Relaxed structures: P21/m NbSe3(10-2) on Fm-3m Cu(100)

1 cell of NbSe3(10-2) on 12 of Cu(100), with [010] along [001]; the film is strained by +2.1% and +0.4% in the plane and −0.5% along its normal. The learned potential PET-MAD placed the film on the substrate, for up to three pairs of terminations. DFT then relaxed up to 6 Å on each side of the interface, with the rest of the substrate held and the rest of the film rigid, and the same atoms of each slab alone.

The interface (84 Cu, 12 Nb and 36 Se atoms), relaxed in r2SCAN+rVV10:
132
Lattice="2.5239 2.5239 0 -15.1436 15.1436 0 0 0 40.32" pbc="T T F"
Cu 0 2.523 7.357
Cu 2.524 2.523 7.357
Cu -2.524 5.047 7.357
Cu 0 5.047 7.357
Cu -5.048 7.571 7.357
Cu -2.524 7.571 7.357
Cu -7.572 10.095 7.357
Cu -5.048 10.095 7.357
Cu -10.096 12.618 7.357
Cu -7.572 12.618 7.357
Cu -12.62 15.142 7.357
Cu -10.096 15.142 7.357
Cu 1.261 1.261 9.075
Cu -1.263 3.784 9.075
Cu 1.261 3.784 9.075
Cu -3.787 6.308 9.075
Cu -1.263 6.308 9.075
Cu -6.311 8.832 9.075
Cu -3.787 8.832 9.075
Cu -8.834 11.356 9.075
Cu -6.311 11.356 9.075
Cu -11.358 13.88 9.075
Cu -8.834 13.88 9.075
Cu -11.358 16.404 9.075
Cu 0.001 0.001 10.852
Cu -2.523 2.525 10.852
Cu 0.001 2.525 10.852
Cu -5.047 5.049 10.852
Cu -2.523 5.049 10.852
Cu -7.571 7.573 10.852
Cu -5.047 7.573 10.852
Cu -10.095 10.097 10.852
Cu -7.571 10.097 10.852
Cu -12.619 12.621 10.852
Cu -10.095 12.62 10.852
Cu -12.619 15.145 10.852
Cu -1.262 1.262 12.606
Cu 1.262 1.262 12.606
Cu -3.786 3.786 12.606
Cu -1.262 3.786 12.606
Cu -6.31 6.31 12.606
Cu -3.786 6.31 12.606
Cu -8.834 8.834 12.606
Cu -6.31 8.834 12.606
Cu -11.358 11.358 12.606
Cu -8.834 11.358 12.606
Cu -13.882 13.882 12.606
Cu -11.358 13.882 12.606
Cu -15.119 15.118 14.347
Cu -2.545 2.545 14.362
Cu -0.009 2.533 14.36
Cu -5.062 5.062 14.367
Cu -2.544 5.068 14.366
Cu -7.594 7.594 14.383
Cu -5.066 7.59 14.375
Cu -10.107 10.107 14.403
Cu -7.596 10.12 14.394
Cu -12.585 12.585 14.386
Cu -10.085 12.609 14.397
Cu -12.571 15.095 14.367
Cu -13.829 16.353 16.04
Cu -1.265 1.265 16.058
Cu -3.826 3.826 16.146
Cu -1.308 3.832 16.136
Cu -6.323 6.323 16.14
Cu -3.812 6.336 16.139
Cu -13.814 13.814 16.139
Cu -8.874 8.874 16.201
Cu -6.332 8.856 16.153
Cu -11.35 11.35 16.237
Cu -8.861 11.385 16.236
Cu -11.313 13.837 16.229
Cu 0.041 2.483 17.719
Cu -15.079 15.079 17.777
Cu -2.589 2.589 17.874
Cu -7.634 7.634 17.887
Cu -5.05 7.574 17.92
Cu -7.599 10.123 17.921
Cu -12.599 15.122 17.934
Cu -5.101 5.101 17.99
Cu -2.611 5.135 17.958
Cu -10.095 10.095 18.078
Cu -12.564 12.564 18.067
Cu -10.068 12.592 18.055
Se 1.326 3.72 19.341
Se -6.52 6.521 19.694
Se -11.408 16.454 19.701
Se -3.882 3.883 19.786
Se -11.452 11.455 20.165
Nb -3.945 6.47 20.562
Nb 1.198 1.324 20.666
Se -0.696 3.219 21.355
Se -9.777 9.778 22.06
Nb -9.918 12.444 22.217
Se -12.244 14.768 22.312
Se -5.556 5.557 22.356
Se -6.606 9.134 22.504
Se 2.216 2.829 22.604
Se -2.445 4.969 23.044
Nb -2.352 2.351 23.173
Se -11.897 11.898 23.898
Nb -8.562 8.566 24.212
Nb -11.333 16.38 24.234
Se -5.925 8.471 24.692
Se -0.482 3.004 24.823
Se -8.597 11.114 24.862
Se -13.757 16.267 25.346
Se -2.514 7.548 25.647
Se -12.129 14.671 26.19
Se -3.411 3.428 26.497
Se -6.054 11.094 26.976
Se -8.721 13.744 27.147
Nb -3.356 5.883 27.516
Se -5.304 7.823 27.492
Se -1.673 1.687 27.64
Nb -8.614 11.123 27.61
Se -14.986 14.992 28.858
Nb -4.697 9.741 29.234
Se -5.162 5.164 29.316
Se -8.044 13.076 29.324
Se -1.972 4.506 29.424
Nb 0.057 2.479 29.462
Se -11.686 14.214 29.498
Se -7.336 9.854 29.674
Se -5.519 8.035 31.047
Nb -13.896 13.903 30.967
Se -1.839 1.849 31.245
Nb -3.772 3.781 31.222
Se -13.843 16.373 31.73
Se -11.361 13.888 31.799
Se -3.7 6.231 32.292
Se -2.075 4.605 33.084

The strained slab of P21/m NbSe3(10-2) alone (12 Nb and 36 Se atoms), relaxed in r2SCAN+rVV10:
48
Lattice="2.5239 2.5239 0 -15.1436 15.1436 0 0 0 28" pbc="T T F"
Se -12.579 17.62 6.811
Se -10.948 15.989 7.607
Se -0.804 5.846 8.127
Se -3.318 8.363 8.162
Se -0.194 2.711 8.648
Nb -13.405 15.922 8.678
Nb -3.262 5.782 8.948
Se -9.156 14.202 8.853
Se -7.332 12.378 10.227
Nb 0.454 4.585 10.433
Se -2.941 7.984 10.443
Se 2.462 2.578 10.482
Se -6.621 9.148 10.577
Se -12.02 14.542 10.6
Nb -9.976 12.498 10.683
Se -2.175 4.692 11.075
Se -0.36 2.87 12.29
Nb -8.58 8.584 12.291
Nb -13.834 13.834 12.409
Se -9.363 14.409 12.436
Se -5.949 8.493 12.771
Se -8.621 11.136 12.941
Se -13.781 16.29 13.425
Se -2.538 7.571 13.727
Se -12.152 14.693 14.27
Se -3.435 3.451 14.577
Se -6.078 11.116 15.056
Se -8.745 13.766 15.226
Nb -3.38 5.906 15.596
Se -5.328 7.845 15.572
Se -1.697 1.71 15.72
Nb -8.638 11.145 15.689
Se -15.01 15.014 16.937
Nb -4.721 9.763 17.314
Se -5.186 5.187 17.395
Se -8.068 13.099 17.403
Nb 0.033 2.501 17.541
Se -1.996 4.528 17.504
Se -11.71 14.236 17.577
Se -7.36 9.877 17.753
Nb -13.92 13.925 19.047
Se -5.543 8.058 19.126
Se -1.863 1.871 19.325
Nb -3.796 3.803 19.301
Se -13.867 16.396 19.809
Se -11.385 13.911 19.878
Se -3.724 6.253 20.372
Se -2.099 4.628 21.163
